Relaxed structures: amorphous Bi21La19W11Te49 oxide

A learned potential made each cell by melting and quenching, and DFT then relaxed it at 0 K.

A cell of the glass, with its volume free (Bi7La7O67Te17W4), relaxed in r2SCAN+rVV10:
102
Lattice="11.9225 0 0 0 11.9225 0 0 0 11.9225" pbc="T T T"
O 0.346 8.24 0.023
O 6.268 11.742 0.119
O 8.737 1.541 0.17
O 10.09 3.879 0.257
Te 6.392 6.055 0.261
O 9.818 7.645 0.284
O 1.183 10.829 0.391
Te 2.141 8.567 0.527
O 11.653 1.077 0.55
La 6.265 2.055 0.678
O 3.683 2.26 0.801
O 8.212 9.991 0.812
O 5.508 4.506 0.858
La 11.745 5.844 0.894
O 2.155 6.675 0.904
Te 10.011 9.35 1.078
Te 1.193 0.309 1.613
Bi 9.968 1.786 1.957
O 6.203 6.764 2.042
O 1.221 4.512 2.167
La 3.62 5.429 2.334
O 8.025 3.202 2.404
Te 8.549 5.003 2.59
Te 5.662 8.734 2.739
O 8.838 8.51 2.775
O 11.594 0.108 2.875
O 10.386 4.713 2.858
O 4.038 7.87 2.901
O 5.92 1.433 2.992
O 11.7 7.152 3.038
O 8.577 0.549 3.287
O 2.024 11.066 3.281
Te 1.096 3.097 3.41
O 2.969 3.205 3.537
Te 1.327 7.869 3.878
O 5.007 10.205 3.985
Bi 4.168 0.216 4.129
O 2.209 6.26 4.099
Te 7.323 1.525 4.304
O 4.989 4.762 4.254
O 8.286 5.248 4.413
O 6.623 8.263 4.357
O 10.672 9.777 4.397
W 9.08 9.032 4.493
Bi 0.55 11.434 4.753
O 1.474 1.476 5.037
O 0.402 3.941 4.974
La 10.867 5.847 5.131
O 6.186 0.32 5.301
Te 4.42 3.3 5.31
O 8.088 10.298 5.312
O 9.248 7.616 5.56
O 0.558 7.734 5.592
La 6.366 6.205 5.656
O 2.913 4.135 6.084
Bi 6.079 10.02 6.101
O 4.152 7.472 6.174
O 3.763 11.389 6.22
O 8.797 1.157 6.303
O 5.594 3.922 6.652
Bi 1.459 2.693 6.853
Te 2.739 6.491 6.862
O 3.427 1.985 7.354
O 6.858 8.091 7.407
O 7.522 5.453 7.464
O 10.985 5.641 7.461
Te 1.529 9.587 7.712
O 1.614 0.09 7.923
W 8.467 0.553 7.935
O 7.104 11.308 7.887
Te 3.531 0.155 8.004
O 1.843 7.752 8.15
O 3.849 6.094 8.428
O 3.227 10.005 8.429
Te 8.079 7.12 8.498
O 1.577 4.694 8.566
O 9.943 11.716 8.572
La 6.311 3.991 8.867
Te 11.289 4.552 8.933
O 7.978 1.955 8.985
O 0.367 9.824 9.154
O 9.386 4.444 9.586
O 6.668 6.489 9.657
Bi 4.853 8.111 9.765
O 8.489 8.656 9.756
O 4.018 4.14 9.977
Te 2.581 5.418 10.01
O 10.531 2.07 10.064
Bi 10.7 8.285 10.104
La 11.856 0.057 10.244
O 11.645 5.805 10.296
O 2.22 1.239 10.413
O 4.957 2.006 10.388
O 2.909 8.606 10.764
W 9.208 3.014 10.878
W 3.325 2.518 11.009
O 7.41 3.561 11.021
Te 7.33 10.548 11.096
O 1.966 3.919 11.202
O 6.043 9.19 11.239
O 10.408 10.15 11.228
O 4.758 6.737 11.505

A cell of the glass, with its volume free (Bi8La6O67Te17W4), relaxed in r2SCAN+rVV10:
102
Lattice="11.8819 0 0 0 11.8819 0 0 0 11.8819" pbc="T T T"
O 11.18 6.103 0.059
O 0.012 9.37 0.325
O 2.678 5.39 0.492
O 4.315 11.524 0.481
O 3.657 7.936 0.695
O 8.105 6.781 1.02
O 1.621 2.483 1.514
O 0.479 11.795 1.544
O 5.146 5.885 1.645
Te 3.328 10.485 1.638
O 8.685 0.981 1.729
Te 11.199 10.361 1.747
La 0.501 4.623 1.815
W 3.543 6.496 1.852
O 1.304 7.008 1.893
Bi 6.868 11.166 2.068
Te 4.742 2.447 2.274
O 8.04 9.135 2.541
O 6.25 3.451 2.697
O 10.706 2.834 2.818
Te 8.36 7.317 2.843
O 4.831 10.035 2.796
O 5.524 0.864 2.918
O 2.689 5.036 2.971
O 2.876 11.713 3.028
O 0.176 9.52 3.202
Te 9.371 1.647 3.415
O 3.413 7.522 3.412
La 0.994 1.246 3.51
O 11.357 5.884 3.624
O 6.753 6.843 3.65
O 10.579 0.291 3.78
O 3.716 2.644 3.86
Bi 1.053 7.582 3.884
O 7.445 11.446 4.119
O 1.264 3.489 4.468
Bi 6.725 4.651 4.582
O 4.655 5.173 4.681
Bi 4.415 11.14 4.703
W 2.87 4.33 4.751
O 8.957 5.744 5.169
Te 10.695 5.112 5.258
O 2.887 9.639 5.285
Bi 7.893 9.732 5.343
O 5.767 9.492 5.402
La 4.535 7.496 5.507
O 2.309 5.885 5.585
O 1.392 0.087 5.655
Te 1.136 10.173 6.077
O 11.413 6.526 6.227
O 6.124 3.167 6.28
O 3.411 3.47 6.326
O 6.402 6.169 6.431
Bi 6.592 0.906 6.967
O 8.542 1.848 7.003
O 7.842 11.013 6.982
O 11.194 1.382 7.148
O 0.518 3.828 7.257
O 11.023 9.947 7.39
Te 1.085 2.121 7.626
Te 4.909 3.838 7.599
O 3.39 8.018 7.641
O 7.705 8.332 7.587
Te 7.677 6.489 7.793
La 1.05 6.058 7.944
O 1.768 10.19 7.856
O 4.259 10.985 8.077
Te 9.818 2.048 8.342
O 4.465 2.122 8.256
O 2.978 4.501 8.654
W 3.601 9.456 8.74
O 6.824 3.438 9.032
O 10.863 5.262 8.99
O 6.507 0.423 9.081
O 6.361 6.368 9.126
O 0.336 8.063 9.249
Te 11.554 9.831 9.163
La 7.658 10.218 9.19
O 9.562 0.467 9.373
O 0.518 1.974 9.41
O 5.222 9.031 9.6
O 9.802 9.275 9.887
Bi 4.651 0.847 10.012
O 3.504 6.705 10.19
O 2.615 9.586 10.221
O 1.284 5.464 10.276
W 3.021 4.888 10.438
O 9.02 6.603 10.376
O 4.895 4.557 10.703
Te 10.249 5.02 10.691
O 2.675 2.998 10.938
Te 6.694 3.65 10.873
Bi 5.551 7.275 10.907
O 8.527 2.441 11.064
O 7.453 8.69 11.08
O 5.772 2.092 11.394
La 1.411 7.661 11.437
Te 9.333 0.836 11.532
O 8.054 11.399 11.462
Te 1.167 2 11.579
Te 9.135 8.064 11.573
O 11.705 3.322 11.652

A cell of the glass, with its volume free (Bi7La7O67Te17W4), relaxed in r2SCAN+rVV10:
102
Lattice="11.7933 0 0 0 11.7933 0 0 0 11.7933" pbc="T T T"
W 11.431 1.093 0.164
O 0.12 2.826 0.347
O 5.093 4.901 0.589
O 0.662 8.676 0.591
O 8.164 0.293 0.714
O 1.078 5.726 0.735
W 1.857 7.358 0.752
O 8.421 8.219 0.916
Bi 3.925 1.148 1.099
Te 9.932 4.57 1.076
O 5.39 8.534 1.156
La 6.76 6.376 1.361
O 9.397 2.808 1.544
Te 7.543 1.86 1.585
O 10.881 0.423 1.718
Bi 7.284 10.109 1.835
O 5.793 0.569 2.01
Te 1.274 3.772 2.048
O 2.979 11.315 2.052
O 9.004 5.642 2.325
O 2.613 7.54 2.334
Bi 0.468 10.242 2.53
O 11.36 4.279 2.652
O 3.896 2.416 2.788
O 1.07 2.029 3.024
O 9.268 10.13 3.127
O 5.343 6.399 3.246
O 8.015 1.335 3.317
O 6.614 3.67 3.31
O 7.223 8.148 3.408
Te 4.025 10.216 3.39
Te 4.08 4.312 3.57
O 2.07 4.584 3.644
O 11.65 8.486 3.566
O 2.226 9.807 3.918
Te 11.383 1.644 4.135
La 9.616 7.528 4.092
O 0.114 11.632 4.329
O 6.865 10.859 4.353
La 5.76 1.429 4.463
Te 8.04 3.994 4.56
Te 5.978 7.405 4.671
La 1.851 7.493 4.73
O 4.423 8.617 4.667
Te 8.694 10.957 4.739
O 7.658 5.807 4.836
O 4.058 11.513 4.768
O 3.682 5.776 5.104
O 11.616 6.167 5.106
O 4.248 3.33 5.188
O 0.49 2.115 5.736
O 8.847 9.334 5.675
O 7.146 3.068 5.935
La 1.922 11.265 6.115
O 9.518 6.928 6.533
O 1.837 9.018 6.541
O 10.151 4.172 6.591
O 6.367 0.61 6.721
Te 3.249 4.831 6.707
Te 11.016 5.827 6.85
O 2.208 6.397 7.091
O 4.968 5.379 7.339
O 11.724 11.677 7.269
O 3.323 1.043 7.598
Te 5.463 11.013 7.631
Bi 11.243 2.389 7.694
O 0.85 4.066 7.998
O 6.916 7.037 8.01
La 8.831 8.631 8.007
Bi 6.056 2.452 8.17
O 6.912 10.028 8.237
O 11.349 8.978 8.326
O 9.458 11.018 8.362
O 4.28 7.874 8.545
Bi 1.89 8.149 8.494
W 5.452 6.525 8.816
O 2.172 10.741 8.781
Te 11.279 10.801 8.883
O 5.592 0.354 9.152
O 1.027 1.641 9.19
O 7.883 2.395 9.202
Te 2.644 0.703 9.336
Bi 8.456 4.645 9.609
O 3.685 5.306 9.642
O 0.534 6.443 9.664
O 10.68 4.076 9.786
O 6.174 4.996 9.75
Te 0.724 4.607 9.868
O 8.931 7.062 10.034
La 8.011 11.766 10.09
O 5.213 2.641 10.364
O 10.234 0.906 10.631
O 5.885 7.389 10.595
O 9.522 9.673 10.589
W 4.405 4.171 10.894
Te 5.072 9.025 11.177
O 3.118 7.591 11.312
O 6.593 10.161 11.267
Te 9.796 8.03 11.398
O 2.952 3.396 11.528
O 1.08 0.144 11.601
O 8.233 4.701 11.731

A cell of the glass, with its volume free (Bi7La7O64Te17W3), relaxed in r2SCAN+rVV10:
98
Lattice="11.8392 0 0 0 11.8392 0 0 0 11.8392" pbc="T T T"
O 5.463 6.443 0.061
O 7.87 7.998 0.119
Te 7.665 3.001 0.226
O 1.313 6.561 0.321
O 5.635 9.153 0.371
O 1.13 0.691 0.5
O 10.47 4.519 0.682
O 6.894 0.41 0.791
O 7.564 4.844 0.782
O 4.136 0.858 1.139
Bi 3.672 9.741 1.145
W 0.202 11.163 1.214
La 2.416 2.543 1.695
O 6.125 2.89 1.681
O 3.464 7.641 1.747
O 3.114 4.937 1.77
Bi 7.363 9.219 1.853
Te 5.724 1.04 2.124
Te 2.035 6.459 2.075
La 5.516 5.441 2.181
O 1.33 10.185 2.248
O 10.676 11.699 2.176
O 0.488 3.743 2.49
Te 10.662 4.583 2.54
O 11.109 6.397 2.522
O 6.35 7.676 2.85
O 8.878 8.089 3.278
O 1.28 1.129 3.367
O 4.065 2.515 3.489
O 7.389 5.36 3.597
O 4.305 10.403 3.9
O 7.056 10.182 4.323
Te 11.775 1.863 4.448
Te 7.693 7.017 4.376
O 4.51 6.005 4.538
Te 8.903 10.564 4.538
Bi 11.138 7.43 4.554
O 1.569 8.287 4.619
La 1.953 10.846 4.604
O 0.373 5.47 4.823
O 9.371 6.127 5.082
O 5.95 1.577 5.253
Te 5.16 9.442 5.25
Te 4.17 2.247 5.354
O 11.761 0.354 5.54
O 1.208 2.927 5.489
O 3.265 0.666 5.581
O 8.777 0.154 5.772
O 9.503 9.367 5.84
Te 8.788 4.1 6.042
O 10.605 3.531 6.226
W 4.417 5.693 6.279
O 3.339 9.523 6.298
Te 0.691 4.57 6.429
O 2.717 4.958 6.405
O 5.923 4.728 6.507
O 0.68 9.782 6.475
Te 1.828 8.272 6.613
O 5.635 10.538 6.714
O 11.365 7.014 6.937
Bi 6.908 0.698 6.978
O 4.599 7.292 7.001
O 8.111 2.678 7.305
La 10.717 10.932 7.438
O 8.761 5.167 7.578
Te 9.965 7.401 8.139
O 5.421 2.191 8.316
O 2.073 8.925 8.53
O 8.504 11.137 8.597
O 4.443 5.072 8.688
La 6.749 4.326 8.772
O 10.816 8.964 8.832
La 4.215 9.783 8.767
O 11.436 0.704 8.945
O 0.717 3.232 8.851
O 3.574 0.213 8.995
Bi 9.928 2.488 9.159
O 1.939 6.152 9.527
O 10.67 6.394 9.585
O 6.408 9.109 9.652
O 6.047 11.787 9.789
Te 4.702 1.408 9.857
O 7.31 6.499 9.94
O 4.46 7.525 9.915
Te 0.995 1.69 10.006
Te 3.673 5.797 10.227
Te 7.861 11.334 10.333
O 8.494 1.28 10.352
O 8.726 3.992 10.415
La 0.909 8.421 10.397
Bi 0.508 4.693 10.7
O 6.264 3.07 10.823
O 11.299 2.395 10.934
W 6.292 7.761 10.89
O 2.759 9.58 11.13
O 2.021 3.237 11.215
Bi 9.057 5.956 11.417
O 11.467 10.094 11.744

A cell of the glass, with its volume free (Bi8La6O67Te17W4), relaxed in r2SCAN+rVV10:
102
Lattice="11.8495 0 0 0 11.8495 0 0 0 11.8495" pbc="T T T"
Te 4.531 3.875 0.007
Te 1.836 7.718 0.213
O 4.164 1.86 0.401
O 8.946 7.564 0.39
Bi 6.709 6.78 0.612
O 9.062 0.664 0.784
O 10.668 10.058 0.778
W 2.361 1.28 0.868
O 0.588 0.637 1.089
O 3.466 8.038 1.075
Te 8.298 10.792 1.082
O 1.946 3.003 1.248
Te 10.763 8.32 1.47
O 6.318 3.661 1.594
O 10.076 3.004 1.657
La 4.61 9.976 1.651
O 6.602 11.366 1.734
O 0.879 8.356 1.769
O 3.061 0.076 2.035
Te 9.666 4.746 2.124
O 11.398 5.575 2.113
O 6.171 8.334 2.554
La 10.754 1.063 2.69
O 8.973 10.943 2.847
Bi 1.393 4.589 2.859
W 6.117 3.426 3.359
O 4.611 2.548 3.533
O 8.526 7.238 3.51
O 0.481 2.887 3.668
O 2.394 9.815 3.737
O 7.575 2.359 3.799
O 5.88 5.195 3.753
O 9.79 4.501 4.015
O 4.685 11.109 4.118
Bi 7.004 11.56 4.092
Te 6.879 7.753 4.206
Te 2.447 7.728 4.317
Te 2.859 11.506 4.396
O 11.496 11.369 4.455
O 2.942 5.778 4.604
O 10.095 9.047 4.829
O 10.377 2.049 4.948
O 0.362 5.162 4.866
O 7.036 9.527 4.915
La 10.275 6.644 5.216
O 4.047 8.076 5.233
W 11.439 3.545 5.38
O 8.924 11.831 5.504
O 1.085 7.928 5.645
W 10.338 10.611 5.565
O 6.015 3.531 5.682
Bi 4.728 5.6 5.774
Bi 8.442 2.217 5.988
O 6.509 0.907 6.125
O 8.182 7.001 6.324
O 2.91 11.058 6.282
Te 4.976 2.108 6.453
O 10.21 4.263 6.523
O 0.758 2.93 6.596
Bi 4.938 9.767 6.726
O 3.701 3.9 6.841
O 11.458 10.393 6.973
O 8.829 9.849 7.279
O 10.643 7.562 7.404
Te 1.365 0.449 7.61
Bi 0.646 8.515 7.695
O 9.721 1.439 7.815
Te 8.351 8.081 7.844
O 6.468 8.479 7.795
O 3.479 8.532 7.907
O 2.865 1.505 8.185
O 5.653 2.411 8.176
O 4.905 6.077 8.225
Bi 2.236 3.786 8.362
O 2.111 6.196 8.448
O 5.317 10.958 8.635
O 1.525 10.895 8.802
Te 8.353 11.366 8.871
O 0.286 1.411 9.041
Te 10.543 2.666 8.966
Te 3.627 7.099 9.122
La 6.46 4.544 9.216
O 8.577 3.242 9.52
O 9.927 10.934 9.709
La 4.589 1.058 9.982
O 7.506 9.959 9.96
O 3.614 3.635 10.131
Te 5.606 9.534 10.051
O 7.579 0.775 10.395
O 7.723 6.177 10.479
O 10.272 1.789 10.679
Te 9.653 6.525 10.746
La 0.164 11.265 10.827
O 5.993 3.046 10.905
O 2.286 0.684 11.002
O 5.238 5.602 11.121
O 1.678 9.264 11.051
O 4.911 10.839 11.228
Te 8.457 2.211 11.312
O 9.967 4.93 11.619
O 11.336 7.528 11.67
O 6.159 8.681 11.802

A cell of the glass, with its volume free (Bi7La7O67Te17W4), relaxed in r2SCAN+rVV10:
102
Lattice="11.9045 0 0 0 11.9045 0 0 0 11.9045" pbc="T T T"
Bi 11.488 6.107 0.605
O 0.98 7.73 0.628
Bi 0.483 9.791 0.554
O 4.814 6.086 0.733
O 11.429 0.489 0.888
O 4.108 0.922 0.934
Te 2.265 0.768 1.074
O 5.724 10.213 1.118
La 6.454 3.988 1.371
O 2.224 10.814 1.428
O 8.972 4.344 1.573
O 7.037 1.538 1.723
Te 3.292 5.549 1.721
O 10.257 7.156 2.041
O 7.744 8.597 2.07
O 11.706 4.52 2.244
O 4.205 4.008 2.321
Te 6.339 9.6 2.811
O 11.462 9.67 2.768
Te 10.15 3.721 2.916
Bi 8.366 6.651 2.98
O 7.417 11.096 3.121
O 3.531 6.411 3.339
O 0.636 7.017 3.5
Te 6.765 1.279 3.57
Te 9.897 11.797 3.606
O 6.546 3.196 3.725
W 11.212 8.172 3.73
O 2.376 2.369 4.013
O 4.631 10.964 4.002
O 8.628 1.381 4.075
O 11.387 0.894 4.157
O 9.589 4.983 4.193
O 9.412 7.895 4.34
Te 0.967 3.204 4.845
La 4.377 3.8 4.803
O 2.298 9.479 5.106
O 9.737 10.908 5.215
O 7.127 6.42 5.352
La 2.183 7.099 5.398
O 4.621 8.517 5.426
O 11.611 8.724 5.365
O 2.141 4.506 5.545
W 3.743 10.517 5.466
O 2.708 0.077 5.81
O 4.479 5.957 5.87
Bi 0.584 11.741 5.955
W 5.728 7.266 6.172
O 0.137 6.058 6.314
O 0.697 2.07 6.392
O 6.985 8.848 6.523
O 4.345 2.172 6.58
O 6.354 3.883 6.676
Bi 8.513 4.81 6.686
La 9.393 9.016 6.681
O 4.769 10.744 6.961
O 9.531 6.698 7.136
Te 5.767 2.425 7.718
O 9.183 1.798 7.895
O 2.558 6.732 7.906
Te 11.26 6.13 7.975
O 5.622 7.182 7.974
O 10.374 4.391 8.076
O 11.564 9.132 8.071
O 2.659 9.388 8.139
O 7.272 11.598 8.091
O 0.494 0.053 8.191
Te 2.695 4.708 8.268
Bi 6.156 9.664 8.356
O 9.778 10.965 8.394
O 0.849 4.721 8.693
La 11.897 2.458 8.803
O 7.724 5.174 8.835
W 8.602 0.549 8.989
O 2.408 2.737 9.016
O 4.953 3.641 9.009
O 8.165 8.676 9.051
Te 2.028 8.102 9.322
Te 11.402 10.518 9.302
Bi 2.874 11.447 9.384
O 4.6 1.17 9.811
O 3.25 5.098 10.063
La 5.51 6.044 10.111
O 10.284 0.731 10.175
O 7.749 1.537 10.231
O 3.742 7.847 10.175
Te 8.764 4.733 10.374
Te 3.843 2.787 10.533
O 1.92 9.773 10.619
O 4.585 10.556 10.624
O 9.873 6.206 10.66
O 10.344 9.307 10.716
O 7.962 10.843 10.733
Te 8.466 9.008 10.882
O 6.036 8.283 11.038
O 1.938 0.693 11.089
O 11.395 2.947 11.172
O 5.59 3.051 11.453
O 7.374 5.4 11.475
La 6.098 0.427 11.676
Te 4.44 9.006 11.716
Te 10.299 1.627 11.9
